Relaxed structures: Fm-3m NaI(100) on Pmn21 Te2SO7(010)

2 cells of NaI(100) on 1 of Te2SO7(010), with [011] along [001]; the film is strained by +1.9% and −2.2% in the plane and +0.4% along its normal. The learned potential PET-MAD placed the film on the substrate, for up to three pairs of terminations. DFT then relaxed up to 6 Å on each side of the interface, with the rest of the substrate held and the rest of the film rigid, and the same atoms of each slab alone.

The interface (12 I, 12 Na, 42 O, 6 S and 12 Te atoms), relaxed in r2SCAN+rVV10:
84
Lattice="4.5979 0 0 0 8.8242 0 0 0 56" pbc="T T F"
O 0.319 4.415 7.338
S 4.328 4.416 8.626
O 3.463 3.195 8.841
O 3.466 5.638 8.843
O 0.731 4.413 9.757
Te 2.303 2.673 10.609
Te 2.296 6.148 10.617
O 3.974 1.97 11.224
O 3.965 6.855 11.232
O 2.817 4.411 11.279
O 1.686 2.403 12.532
O 1.678 6.41 12.539
O 0.513 8.822 12.569
Te 4.594 1.777 13.139
Te 4.589 7.047 13.144
O 0.136 4.412 14.136
O 3.021 0 14.266
O 1.102 1.22 15.056
O 1.102 7.604 15.056
S 1.938 0 15.261
S 4.237 4.412 15.507
O 3.401 3.192 15.712
O 3.401 5.632 15.712
O 0.722 4.412 16.503
O 2.435 0 16.632
Te 2.282 2.643 17.61
Te 2.282 6.181 17.61
O 4.002 2.091 18.195
O 2.716 4.412 18.219
O 4.002 6.733 18.195
O 0.418 0 19.48
O 1.703 2.321 19.504
O 1.703 6.503 19.504
Te 4.58 1.769 20.089
Te 4.58 7.055 20.089
O 0.136 4.412 21.067
O 3.021 0 21.196
O 1.102 1.22 21.987
O 1.102 7.604 21.987
S 1.938 0 22.192
S 4.237 4.412 22.438
O 3.401 3.192 22.643
O 3.401 5.632 22.643
O 0.722 4.412 23.433
O 2.436 0 23.566
Te 2.282 2.64 24.554
Te 2.279 6.181 24.554
O 2.784 4.411 25.132
O 3.968 2.018 25.16
O 3.965 6.805 25.161
O 0.489 8.821 26.397
O 1.657 2.431 26.456
O 1.654 6.386 26.455
Te 4.588 1.732 27.064
Te 4.585 7.086 27.065
O 3.022 8.82 27.897
O 1.162 1.214 28.83
O 1.16 7.602 28.828
S 2.019 8.819 29.031
O 2.643 8.817 30.306
I 0.179 2.222 32.489
I 0.178 6.547 32.48
Na 2.483 8.797 32.628
Na 2.472 4.383 32.759
Na 0.161 2.173 35.736
Na 0.161 6.591 35.733
I 2.461 4.383 35.838
I 2.461 8.794 35.776
I 0.16 2.176 38.988
Na 2.459 4.382 38.988
I 0.16 6.588 38.988
Na 2.459 8.794 38.988
Na 0.16 2.176 42.19
I 2.459 4.382 42.19
Na 0.16 6.588 42.19
I 2.459 8.794 42.19
I 0.162 2.176 45.35
I 0.162 6.588 45.35
Na 2.47 4.386 45.417
Na 2.47 8.798 45.417
Na 0.167 2.177 48.453
Na 0.167 6.589 48.453
I 2.465 4.382 48.63
I 2.465 8.794 48.63

The strained slab of Fm-3m NaI(100) alone (12 I and 12 Na atoms), relaxed in r2SCAN+rVV10:
24
Lattice="4.5979 0 0 0 8.8242 0 0 0 30.24" pbc="T T F"
I 0.143 2.173 7.079
I 0.143 6.585 7.079
Na 2.443 4.379 7.256
Na 2.443 8.791 7.256
Na 0.142 2.172 10.294
Na 0.142 6.585 10.294
I 2.44 4.38 10.36
I 2.44 8.792 10.36
I 0.139 2.174 13.519
Na 2.438 4.38 13.519
I 0.139 6.586 13.519
Na 2.438 8.792 13.519
Na 0.139 2.174 16.721
I 2.438 4.38 16.721
Na 0.139 6.586 16.721
I 2.438 8.792 16.721
I 0.142 2.175 19.881
Na 2.45 4.385 19.948
I 0.142 6.587 19.881
Na 2.45 8.797 19.948
Na 0.146 2.176 22.983
Na 0.146 6.588 22.983
I 2.444 4.38 23.161
I 2.444 8.792 23.161
